Relaxed structures: amorphous SiO2/HfO2 with an oxide layer of 75% Al and 25% Ta

Each slab has the added oxide between SiO2 below and HfO2 above. Learned potentials melted, quenched and relaxed it. DFT then relaxed only its middle, for up to 12 steps.

A slab (Al6Hf24O110Si24Ta2), relaxed in r2SCAN:
166
Lattice="10.5 0 0 0 10.5 0 0 0 29" pbc="T T F"
O 6.755 5.609 5.486
O 3.919 6.022 5.476
O 9.316 6.219 5.494
O 10.026 8.776 5.493
O 8.464 3.611 5.661
O 1.366 6.71 5.659
O 8.96 0.891 5.875
Si 8.218 5.173 6.06
Si 10.4 7.28 6.061
O 2.693 2.35 6.173
O 5.055 3.831 6.227
Si 5.292 5.45 6.16
O 0.951 0.298 6.34
Si 9.948 10.167 6.343
Si 2.692 6.386 6.511
Si 8.991 2.382 6.58
Si 4.161 2.634 6.845
O 4.995 1.237 6.868
Si 1.38 1.749 6.939
O 0.071 2.704 6.852
O 3.12 7.67 7.405
O 5.401 6.365 7.527
O 5.299 9.043 7.479
O 2.547 5.173 7.604
O 8.339 5.241 7.679
O 10.437 7.407 7.691
O 9.418 9.768 7.841
O 8.08 2.36 7.934
Si 5.199 0.071 7.994
Si 4.609 7.704 8.062
O 3.86 3.095 8.367
O 1.715 1.569 8.502
O 6.625 0.3 8.701
Si 9.597 8.398 8.691
Si 3.162 4.442 8.932
O 3.906 0.121 8.972
O 8.208 7.57 8.96
Si 8.342 5.941 9.12
Si 7.481 1.568 9.19
Si 2.582 0.754 9.567
O 4.619 7.742 9.69
O 1.885 4.073 9.848
O 8.829 0.962 9.916
O 4.121 5.267 9.898
O 1.748 9.932 9.948
O 7.103 5.389 10.022
O 6.63 2.53 10.116
O 9.651 5.612 10.089
O 10.145 8.617 10.209
Si 4.339 6.585 10.803
O 2.608 1.706 10.873
O 0.134 2.632 11.024
Si 0.667 9.531 11.021
Si 1.698 3.064 11.078
Si 9.478 1.54 11.244
Si 6.948 5.508 11.652
Si 9.701 5.759 11.736
O 3.044 6.998 11.685
O 10.442 0.283 11.832
Al 6.262 2.367 11.803
O 5.529 6.275 11.845
O 5.833 0.571 11.912
O 8.241 6.405 12.132
O 0.479 6.661 12.134
O 8.28 1.901 12.242
O 1.427 8.998 12.367
O 4.738 2.88 12.495
O 2.227 3.72 12.462
O 7.046 4.08 12.468
Si 1.808 7.392 12.629
O 9.79 4.447 12.652
Si 3.447 3.082 13.378
O 6.809 8.415 13.387
Ta 5.782 10.014 13.406
Hf 8.676 3.274 13.772
Ta 0.696 0.377 13.913
O 4.114 9.147 13.933
O 2.747 1.689 13.953
O 10.256 1.913 14.12
O 7.385 0.17 14.202
O 2.107 7.299 14.209
O 9.958 9.653 14.308
O 3.824 3.974 14.698
Hf 8.21 8.627 14.785
O 5.118 0.687 14.979
O 9.807 7.104 15.105
Al 3.618 7.956 15.076
O 4.601 6.53 15.285
Al 3.406 0.836 15.377
O 7.315 2.514 15.379
O 9.043 4.297 15.434
O 1.824 10.394 15.356
Al 6.731 0.881 15.791
Si 3.852 5.173 15.79
O 7.466 6.997 15.81
Hf 1.052 7.042 16.127
Al 8.913 5.896 16.174
O 2.344 5.475 16.251
O 7.63 9.783 16.344
O 2.718 8.295 16.594
Al 8.031 3.426 16.713
O 3.266 1.059 17.114
O 4.837 4.884 17.113
O 10.425 5.679 17.216
O 0.244 8.5 17.35
O 0.377 1.097 17.428
O 7.705 5.014 17.386
Hf 6.328 6.483 17.41
O 5.971 0.848 17.49
O 5.268 8.252 17.549
Hf 1.584 10.099 17.581
O 8.354 2.293 17.931
Hf 6.852 9.56 18.18
O 7.822 7.682 18.375
O 2.535 3.745 18.613
Hf 4.439 1.103 18.797
Hf 0.921 4.887 18.826
Hf 9.688 1.38 18.961
O 2.775 6.371 19.006
O 3.029 9.865 18.989
Hf 4.145 4.662 19.082
Hf 3.885 8.038 19.062
Hf 9.64 8.326 19.082
O 8.463 10.125 19.121
O 5.148 2.927 19.433
O 5.407 6.435 19.396
O 0.134 3.152 19.511
O 0.409 9.969 19.487
O 0.171 6.633 19.6
O 5.454 9.979 19.584
O 4.215 1.27 21.169
O 9.465 1.275 21.167
O 4.219 4.771 21.17
O 9.468 4.776 21.169
O 4.221 8.276 21.172
O 9.472 8.268 21.17
O 1.49 1.27 21.363
O 6.74 1.271 21.366
O 1.494 4.771 21.365
O 6.744 4.772 21.364
O 1.499 8.27 21.364
O 6.746 8.269 21.366
Hf 0.379 10.019 21.65
Hf 0.376 3.021 21.651
Hf 5.625 3.022 21.653
Hf 0.378 6.521 21.654
Hf 5.63 6.52 21.654
Hf 5.627 10.019 21.654
Hf 2.961 1.269 22.752
Hf 8.21 1.271 22.751
Hf 2.961 4.768 22.754
Hf 8.213 4.771 22.753
Hf 2.965 8.269 22.755
Hf 8.215 8.27 22.754
O 4.253 3.02 23.122
O 9.503 3.023 23.119
O 4.256 6.518 23.123
O 9.507 6.52 23.125
O 4.256 10.021 23.127
O 9.505 10.023 23.118
O 1.812 3.018 23.18
O 7.063 3.022 23.181
O 1.815 6.521 23.183
O 7.066 6.52 23.183
O 1.814 10.018 23.179
O 7.065 10.019 23.18

A slab (Al6Hf24O110Si24Ta2), relaxed in r2SCAN:
166
Lattice="10.5 0 0 0 10.5 0 0 0 29" pbc="T T F"
O 10.09 9.16 5.33
O 9.346 1.275 5.414
O 10.116 6.56 5.399
O 9.196 4.045 5.545
O 2.081 8.043 5.639
Si 0.441 7.893 5.911
O 7.469 5.895 6.08
Si 9.2 10.285 6.105
Si 9.087 5.543 6.19
O 4.703 9.292 6.229
O 7.614 9.796 6.202
Si 9.341 2.633 6.334
O 5.853 1.203 6.396
O 4.55 5.86 6.386
Si 3.198 8.731 6.711
Si 6.062 10.117 6.741
O 5.995 3.833 6.857
Si 6.083 5.442 6.853
O 0.166 2.857 7.236
Si 6.465 2.39 7.339
O 8.076 2.392 7.314
O 2.293 9.936 7.305
O 10.027 10.475 7.511
Si 3.392 6.002 7.587
O 0.282 7.858 7.552
O 1.754 5.787 7.654
O 9.614 5.577 7.767
O 3.493 7.612 7.864
Si 1.002 10.329 8.205
O 6.267 6.156 8.296
Si 0.398 6.431 8.363
O 6.15 9.936 8.357
O 3.85 4.76 8.557
O 1.461 1.271 8.786
Si 0.568 2.601 8.778
O 6.029 2.026 8.857
O 1.443 3.794 9.348
Si 6.359 0.578 9.54
O 0.963 9.426 9.574
O 9.79 2.361 9.717
Si 2.918 4.242 9.773
Si 6.41 6.657 9.85
O 0.139 6.463 9.917
O 8.009 6.615 10.091
O 7.791 0.742 10.336
O 3.636 3.016 10.519
O 5.912 8.097 10.478
O 5.17 0.333 10.582
O 2.627 5.495 10.711
Si 8.87 1.853 10.926
Si 9.368 6.872 10.886
O 5.425 5.909 10.964
Si 0.752 8.998 11.116
O 9.707 8.436 11.259
O 8.092 3.204 11.415
O 1.696 7.746 11.538
Si 5.094 7.401 11.836
Si 4.116 2.681 11.993
Si 2.301 6.367 11.985
Si 4.693 10.35 12.022
O 4.191 8.832 12.087
O 9.716 1.371 12.22
O 5.688 2.838 12.19
O 9.414 5.941 12.176
O 1.179 10.105 12.181
O 3.716 1.141 12.475
Si 7.135 3.336 12.682
O 3.717 6.522 12.793
O 3.371 3.59 13.132
O 6.098 7.298 13.149
O 5.893 10.464 13.111
Al 0.461 0.725 13.226
O 1.498 5.591 13.194
O 7.067 4.797 13.334
Al 10.298 6.069 13.609
O 7.613 2.311 13.875
Si 6.385 6.051 14.105
O 10.251 7.668 14.327
O 1.734 1.55 14.417
Al 3.155 5.525 14.356
Al 3.209 2.535 14.514
Hf 6.606 0.848 14.591
O 5.002 5.37 14.832
O 10.405 10.452 14.813
Al 9.287 8.998 15.01
O 4.929 2.17 15.136
O 9.91 5.23 15.152
O 7.748 9.872 15.158
O 7.374 6.494 15.281
O 2.265 6.58 15.477
O 3.098 3.927 15.662
Al 8.338 5.249 16.031
Ta 1.267 0.558 16.153
Ta 5.168 3.869 16.292
O 7.01 4.016 16.339
Hf 0.537 6.699 16.303
O 2.586 9.846 16.39
O 9.642 8.333 16.582
O 1.647 2.121 17.191
O 8.989 5.752 17.549
O 4.381 5.143 17.604
O 4.523 2.703 17.702
O 1.274 5.258 17.743
O 0.391 0.039 17.77
O 4.724 10.455 17.912
O 8.099 0.018 17.983
Hf 2.673 3.801 17.973
O 1.209 7.932 17.977
Hf 6.436 9.343 18.223
O 4.944 7.882 18.251
Hf 3.116 8.927 18.28
Hf 9.641 8.957 18.454
O 7.753 7.96 18.728
O 9.866 2.327 19.289
Hf 0.983 1.24 19.412
Hf 4.647 1.385 19.361
Hf 8.385 6.095 19.406
Hf 4.595 6.177 19.372
Hf 8.18 1.326 19.536
O 6.446 2.25 19.46
O 2.738 2.352 19.502
Hf 1.151 6.369 19.483
O 2.955 7.449 19.686
O 2.781 10.253 19.735
O 2.928 4.934 19.81
O 6.44 5.418 19.809
O 9.962 7.495 19.768
O 10.006 5.025 19.994
O 6.344 10.2 19.959
O 9.892 10.331 20.001
O 4.667 0.946 21.569
O 1.156 0.952 21.565
O 8.167 0.951 21.567
O 1.151 6.199 21.562
O 4.666 6.196 21.564
O 8.155 6.202 21.565
O 1.156 3.676 21.756
O 4.659 3.67 21.753
O 8.156 3.675 21.758
O 1.161 8.926 21.752
O 4.664 8.923 21.757
O 8.162 8.924 21.762
Hf 2.908 4.789 22.043
Hf 6.408 4.793 22.048
Hf 9.905 4.794 22.046
Hf 2.912 10.042 22.049
Hf 9.912 10.046 22.049
Hf 6.415 10.042 22.051
Hf 1.157 2.209 23.147
Hf 4.66 2.208 23.148
Hf 8.159 2.208 23.148
Hf 1.158 7.459 23.142
Hf 4.661 7.456 23.145
Hf 8.161 7.456 23.149
O 2.909 0.917 23.516
O 6.416 0.918 23.52
O 9.912 0.918 23.523
O 2.908 6.166 23.508
O 6.41 6.167 23.521
O 9.906 6.168 23.518
O 2.908 3.358 23.573
O 6.405 3.359 23.577
O 9.907 3.36 23.575
O 2.909 8.606 23.574
O 6.409 8.608 23.579
O 9.915 8.609 23.575

A slab (Al6Hf24O110Si24Ta2), relaxed in r2SCAN:
166
Lattice="10.5 0 0 0 10.5 0 0 0 29" pbc="T T F"
O 8.869 8.301 5.371
O 10.175 5.834 5.492
O 0.759 0.532 5.628
O 6.502 7.397 5.618
O 6.655 10.052 5.621
O 0.396 3.266 5.674
O 6.299 2.237 5.757
O 8.28 4 5.772
O 0.887 8.255 5.933
Si 7.415 8.677 6.015
Si 10.03 7.358 6.059
Si 9.808 4.388 6.167
O 5.803 4.938 6.17
Si 6.811 3.659 6.364
Si 0.844 1.93 6.479
Si 6.358 0.833 6.602
Si 0.954 9.727 6.614
Si 6.037 6.415 6.813
O 2.39 1.992 7.042
O 4.859 0.7 7.318
O 2.43 9.941 7.282
O 7.738 0.859 7.501
O 4.779 7.23 7.455
O 9.678 7.114 7.622
O 10.159 9.803 7.636
O 10.222 1.77 7.679
O 7.6 8.695 7.658
Si 3.263 0.778 7.753
O 9.866 4.404 7.781
O 6.827 3.411 7.961
O 7.197 6.24 7.972
Si 9.21 0.554 8.148
Si 8.287 7.394 8.39
O 2.878 5.903 8.523
O 4.265 3.652 8.779
Si 3.914 7.117 8.798
O 1.559 3.683 9.169
Si 10.442 4.004 9.231
Si 5.858 3.466 9.283
Si 2.963 4.473 9.326
O 3.399 0.602 9.364
O 3.227 8.471 9.362
O 9.126 0.366 9.732
O 9.507 2.889 9.938
O 8.069 7.707 9.937
O 5.015 6.865 9.991
Si 3.938 9.752 10.131
O 5.995 2.148 10.245
O 5.539 9.455 10.174
O 6.233 4.63 10.31
O 10.368 5.217 10.32
Al 6.423 7.991 10.446
Si 9.345 1.534 10.821
O 3.325 4.906 10.889
Al 5.154 5.605 11.215
O 0.185 1.295 11.691
O 3.449 9.922 11.675
O 8.042 1.517 11.768
Si 6.488 1.943 11.79
Si 10.222 5.111 11.924
O 6.46 6.975 11.947
O 8.988 6.035 12.334
O 5.532 0.853 12.468
O 2.101 3.001 12.615
O 10.084 3.626 12.579
Al 2.763 4.609 12.64
O 1.115 5.709 12.606
Si 0.645 2.361 12.843
O 6.464 3.22 12.812
O 4.651 5.065 12.853
Si 7.683 6.668 13.001
Si 4.277 10.466 12.962
Si 5.896 4.393 13.742
O 8.219 8.039 13.704
O 4.894 9.193 13.779
O 3.323 0.785 13.994
O 7.024 5.552 13.988
O 0.394 1.612 14.275
O 2.557 5.005 14.449
Al 1.038 5.915 14.403
O 8.257 0.143 14.725
O 10.045 5.167 14.992
Si 8.393 9.043 14.965
O 5.249 3.968 15.132
O 1.438 7.343 15.235
Hf 4.995 8.75 15.661
O 9.884 9.086 15.708
Hf 9.899 0.817 15.81
O 5.4 0.934 15.773
O 4.657 6.876 15.776
Hf 3.488 1.151 15.917
Hf 3.824 5.099 15.977
O 7.214 8.492 15.975
O 3.169 9.559 16.267
O 2.981 3.087 16.486
O 7.555 3.186 16.471
Al 6.846 1.48 16.578
Ta 9.52 4.334 16.561
Hf 1.271 8.666 16.601
O 10.109 2.606 16.654
O 0.892 0.217 17.177
O 8.241 0.601 17.308
O 5.599 9.495 17.547
O 0.383 5.017 17.571
O 8.157 5.24 17.718
O 2.966 5.721 17.723
Al 7.057 8.508 17.761
O 5.001 4.352 17.965
O 3.655 1.216 18.156
O 6.234 1.937 18.25
Ta 6.899 3.761 18.287
O 1.058 7.776 18.31
Hf 3.222 3.2 18.435
O 6.3 7.064 18.465
O 8.505 8.248 18.681
O 1.461 2.683 19.073
Hf 1.22 6 19.104
Hf 1.124 0.786 19.217
Hf 4.583 6.237 19.202
O 3.933 8.047 19.154
Hf 4.501 9.982 19.153
Hf 7.984 0.974 19.35
O 8.28 2.934 19.289
Hf 8.14 6.489 19.432
O 9.805 0.195 19.78
O 2.919 4.936 19.918
O 6.495 5.032 19.861
O 9.879 5.557 19.874
O 2.62 10.214 19.913
O 6.397 10.254 19.889
O 1.079 1.119 21.513
O 4.583 1.115 21.512
O 8.088 1.119 21.517
O 1.083 6.37 21.525
O 4.585 6.365 21.522
O 8.091 6.367 21.521
O 1.087 3.843 21.721
O 4.583 3.839 21.711
O 8.088 3.841 21.716
O 1.087 9.09 21.713
O 4.588 9.088 21.707
O 8.091 9.09 21.71
Hf 2.836 4.957 22.008
Hf 6.335 4.956 22.002
Hf 9.837 4.959 22.009
Hf 2.838 10.205 21.992
Hf 6.339 10.206 21.996
Hf 9.838 10.209 21.999
Hf 1.085 2.367 23.103
Hf 4.584 2.367 23.098
Hf 8.085 2.37 23.103
Hf 1.088 7.623 23.108
Hf 4.589 7.621 23.102
Hf 8.09 7.622 23.103
O 2.833 1.074 23.464
O 6.335 1.075 23.469
O 9.835 1.077 23.473
O 2.837 3.516 23.535
O 6.332 3.516 23.526
O 9.835 3.518 23.535
O 2.838 6.328 23.479
O 6.34 6.326 23.473
O 9.837 6.329 23.483
O 2.841 8.771 23.526
O 6.339 8.768 23.524
O 9.839 8.773 23.531

A slab (Al6Hf24O110Si24Ta2), relaxed in r2SCAN:
166
Lattice="10.5 0 0 0 10.5 0 0 0 29" pbc="T T F"
O 4.819 0.511 5.425
O 2.461 5.691 5.588
O 5.513 8.206 5.576
O 7.657 6.452 5.73
O 1.726 8.403 5.691
O 7.354 10.024 5.692
O 10.147 10.12 5.665
O 2.208 0.648 5.753
O 3.628 3.132 5.779
O 5.112 5.533 5.765
O 10.402 6.494 5.958
Si 5.764 9.775 6.02
Si 3.611 1.467 6.101
Si 3.704 4.766 6.191
Si 6.106 6.777 6.168
Si 1.471 6.856 6.226
Si 1.202 9.896 6.171
Si 8.765 9.824 6.509
Si 8.962 6.721 6.7
O 8.879 8.307 7.105
O 5.441 9.821 7.627
O 8.666 0.412 7.699
O 3.866 1.414 7.702
O 8.414 3.063 7.846
O 3.632 4.993 7.812
O 1.766 6.825 7.835
O 6.324 6.992 7.774
O 1.096 9.805 7.775
O 8.94 5.704 7.98
Si 5.03 0.634 8.518
Si 7.987 1.631 8.496
O 6.371 1.542 8.569
Si 3.048 6.274 8.656
Si 8.961 4.293 8.777
O 4.09 7.516 8.855
O 0.04 3.918 9.137
Si 2.138 10.144 9.095
Si 5.67 7.541 9.177
O 1.635 1.153 9.44
O 3.836 10.354 9.436
O 2.279 5.501 9.91
O 8.52 1.671 10.033
O 6.075 8.938 10.041
O 8.275 4.42 10.236
O 5.978 6.383 10.235
O 1.639 9.118 10.211
Si 1.11 4.423 10.297
O 8.263 9.821 10.931
Si 1.566 1.55 10.984
O 1.83 3.131 11.035
Si 8.997 0.751 11.261
O 0.113 5.004 11.43
Si 6.716 9.612 11.405
O 0.079 1.106 11.512
Si 9.019 4.896 11.636
Al 6.805 6.682 11.653
O 8.454 6.37 11.899
Al 1.871 9.18 11.915
O 2.514 0.574 11.967
O 6.055 0.587 11.958
O 5.457 3.426 12.176
O 2.964 7.911 12.371
O 6.65 8.358 12.505
O 3.462 5.295 12.626
O 8.582 0.888 12.804
O 8.613 3.83 12.794
Si 5.777 1.962 12.89
O 0.487 9.394 13.01
Si 4.9 4.71 13.094
O 6.021 5.96 13.097
Si 2.64 6.609 13.259
O 1.048 6.562 13.514
Al 2.957 0.77 13.728
O 4.429 1.757 13.815
Ta 10.16 0.636 14.005
Al 6.783 7.382 14.106
O 6.787 2.435 14.153
Si 8.287 3.302 14.315
O 1.418 1.234 14.35
O 3.541 9.797 14.365
Hf 10.422 7.911 14.525
O 4.802 4.206 14.635
O 8.39 7.117 14.649
O 9.399 2.239 14.805
O 3.387 6.66 14.756
O 9.651 9.832 15.133
O 8.095 4.51 15.327
O 5.744 7.794 15.41
Al 5.142 2.495 15.493
O 1.544 8.302 15.649
Hf 3.534 8.552 15.776
O 1.643 4.254 15.901
O 5.459 0.863 16.083
Hf 3.422 4.977 16.112
Al 8.678 5.96 16.185
O 10.163 6.951 16.314
O 4.252 3.248 16.821
Si 5.879 7.441 17.038
O 4.617 6.401 17.239
O 7.298 6.647 17.28
O 5.258 8.905 17.524
O 7.707 9.737 17.544
O 7.123 2.128 17.588
O 2.156 5.961 17.642
O 2.682 9.167 17.554
Ta 6.264 0.449 17.73
O 1.981 2.339 17.724
Hf 0.808 4.133 17.706
O 9.434 5.104 17.737
Hf 0.943 7.824 17.724
O 10.479 9.596 17.829
O 9.994 2.577 18.048
Hf 0.66 0.882 18.35
O 4.601 0.718 18.839
O 9.818 7.496 19.047
Hf 3.467 2.545 19.058
Hf 8.323 2.363 19.169
Hf 8.323 6.087 19.187
Hf 8.774 9.338 19.188
O 4.416 4.249 19.29
Hf 3.511 6.014 19.265
Hf 3.694 9.28 19.278
O 9.671 0.693 19.635
O 1.812 4.178 19.553
O 4.612 7.6 19.648
O 2.033 7.763 19.595
O 2.106 0.628 19.674
O 7.158 0.636 19.651
O 7.569 4.205 19.658
O 7.362 7.788 19.69
O 3.177 2.439 21.288
O 8.43 2.44 21.305
O 3.172 5.938 21.287
O 8.425 5.943 21.305
O 8.433 9.45 21.306
O 3.178 9.453 21.289
O 0.647 2.44 21.492
O 5.904 2.442 21.498
O 0.644 5.939 21.488
O 5.899 5.944 21.491
O 0.65 9.441 21.493
O 5.905 9.445 21.497
Hf 1.765 0.692 21.774
Hf 7.019 0.693 21.791
Hf 1.761 4.19 21.771
Hf 7.015 4.192 21.788
Hf 1.759 7.691 21.77
Hf 7.014 7.693 21.788
Hf 4.424 2.441 22.878
Hf 9.681 2.437 22.888
Hf 4.423 5.941 22.876
Hf 9.679 5.938 22.887
Hf 4.427 9.445 22.876
Hf 9.684 9.44 22.889
O 3.133 0.696 23.249
O 3.13 4.193 23.245
O 3.13 7.694 23.239
O 0.331 0.689 23.309
O 5.574 0.692 23.31
O 8.388 0.692 23.267
O 0.326 4.189 23.306
O 5.57 4.194 23.306
O 8.383 4.191 23.262
O 0.327 7.686 23.304
O 5.569 7.692 23.307
O 8.384 7.692 23.262

A slab (Al6Hf24O110Si24Ta2), relaxed in r2SCAN:
166
Lattice="10.5 0 0 0 10.5 0 0 0 29" pbc="T T F"
O 3.032 5.545 5.374
O 1.016 7.548 5.408
O 3.666 2.724 5.45
O 10.329 9.98 5.599
O 8.821 7.913 5.675
O 4.324 0.111 5.835
O 6.169 8.656 5.799
O 1.853 0.997 5.981
O 6.963 6.157 6.038
O 3.54 8.05 6.036
O 9.912 2.078 6.095
Si 3.625 4.202 6.14
Si 2.386 6.914 6.056
Si 10.304 8.427 6.077
Si 3.38 1.358 6.302
Si 7.364 7.682 6.342
Si 0.332 0.782 6.417
Si 4.714 9.126 6.38
O 7.902 3.769 6.527
O 5.187 4.408 6.507
O 10.488 4.592 6.819
Si 6.7 4.818 6.884
Si 9.413 3.357 6.962
O 2.556 3.998 7.363
O 1.871 6.428 7.539
O 10.494 8.426 7.707
Si 1.29 4.928 7.775
O 3.558 1.579 7.909
O 7.48 7.823 7.942
O 0.295 0.471 8.021
O 4.841 9.188 7.981
O 9.469 2.91 8.523
O 6.757 5.049 8.496
Si 10.331 9.633 8.796
O 4.723 3.605 9.123
Si 3.468 2.503 9.212
O 0.723 4.759 9.27
O 8.806 9.6 9.327
O 1.822 2.576 9.489
Si 7.637 8.48 9.46
Si 0.282 3.206 9.579
Si 4.706 8.859 9.56
Si 6.04 4.247 9.68
O 6.253 9.156 9.987
O 4.319 7.362 10.088
O 0.857 9.555 10.064
O 3.486 9.681 10.215
O 4.074 1.782 10.505
O 7 3.25 10.514
O 8.071 7.501 10.725
O 5.593 5.3 10.764
O 10.24 2.982 11.051
Si 2.109 9.711 11.092
Si 4.755 6.498 11.395
O 2.321 0.59 11.966
O 9.554 0.619 12.024
Si 3.713 1.471 12.016
Si 7.213 3.74 12.054
O 7.848 5.235 12.053
Si 7.487 6.815 12.105
O 1.947 8.583 12.243
O 5.921 7.246 12.258
Si 9.736 2.171 12.362
O 3.66 5.844 12.353
O 5.005 0.915 12.726
O 3.178 2.83 12.823
O 8.272 2.767 12.779
O 5.838 3.648 12.945
Al 9.012 10.004 13.191
Al 3.738 4.486 13.403
O 0.242 2.38 13.593
O 8.117 7.209 13.572
Si 1.292 8.588 13.746
O 10.255 9.026 13.741
O 7.491 10.169 13.83
Al 6.026 0.476 14.056
Al 1.833 2.709 14.068
O 2.188 4.407 14.377
O 1.426 7.156 14.414
Al 6.12 3.473 14.679
O 2.083 9.649 14.72
O 4.811 10.034 14.888
O 7.414 4.506 15.045
O 4.715 4.599 14.958
O 9.924 5.484 15.154
Ta 8.22 6.132 15.173
O 6.204 1.843 15.293
O 2.564 1.852 15.392
Ta 3.328 0.115 15.722
Hf 1.345 5.68 15.679
O 6.03 6.679 16.035
Si 4.71 5.723 16.209
O 3.282 6.503 16.226
O 8.436 7.153 16.753
Al 6.228 1.301 17.131
O 4.373 1.545 17.196
O 1.319 4.109 17.34
O 3.411 9.664 17.323
O 5.966 10.012 17.283
O 8.016 1.478 17.493
O 8.602 4.165 17.522
O 4.7 4.759 17.532
O 0.99 6.66 17.499
Hf 6.583 8.109 17.609
O 1.021 1.541 17.703
O 0.958 9.148 17.72
O 8.312 9.22 17.928
Hf 9.698 2.533 17.953
Hf 2.753 2.595 17.952
Hf 2.699 7.829 17.992
Hf 9.879 7.952 18.142
O 4.706 7.538 18.254
O 6.827 6.548 18.966
O 6.111 1.243 19.11
Hf 4.589 10.385 19.065
Hf 1.057 0.031 19.228
Hf 7.865 0.156 19.242
Hf 8.133 5.04 19.206
Hf 1.119 5.182 19.153
O 2.895 1.095 19.326
Hf 4.929 5.675 19.32
O 2.818 6.293 19.341
O 9.803 6.319 19.326
O 9.711 1.09 19.405
O 2.692 3.749 19.584
O 9.963 3.741 19.633
O 6.338 4.149 19.703
O 2.794 9.062 19.678
O 6.322 9.173 19.669
O 10.013 9.072 19.777
O 1.101 5.021 21.322
O 4.61 5.021 21.318
O 8.106 5.02 21.321
O 1.104 10.274 21.321
O 4.612 10.276 21.316
O 8.114 10.27 21.325
O 1.105 2.497 21.51
O 4.608 2.499 21.511
O 8.105 2.493 21.511
O 1.109 7.749 21.513
O 8.115 7.746 21.513
O 4.613 7.751 21.501
Hf 2.855 3.617 21.803
Hf 6.359 3.617 21.805
Hf 9.854 3.616 21.803
Hf 2.862 8.868 21.799
Hf 6.365 8.869 21.8
Hf 9.862 8.869 21.81
Hf 1.107 1.032 22.902
Hf 4.609 1.034 22.9
Hf 8.107 1.032 22.906
Hf 1.106 6.283 22.902
Hf 4.609 6.286 22.895
Hf 8.108 6.281 22.903
O 2.856 2.185 23.33
O 6.357 2.186 23.334
O 9.855 2.184 23.331
O 2.857 4.996 23.267
O 6.359 4.995 23.273
O 9.856 4.992 23.273
O 2.862 7.435 23.324
O 6.357 7.436 23.325
O 9.859 7.434 23.338
O 2.863 10.244 23.267
O 6.359 10.245 23.269
O 9.862 10.243 23.282
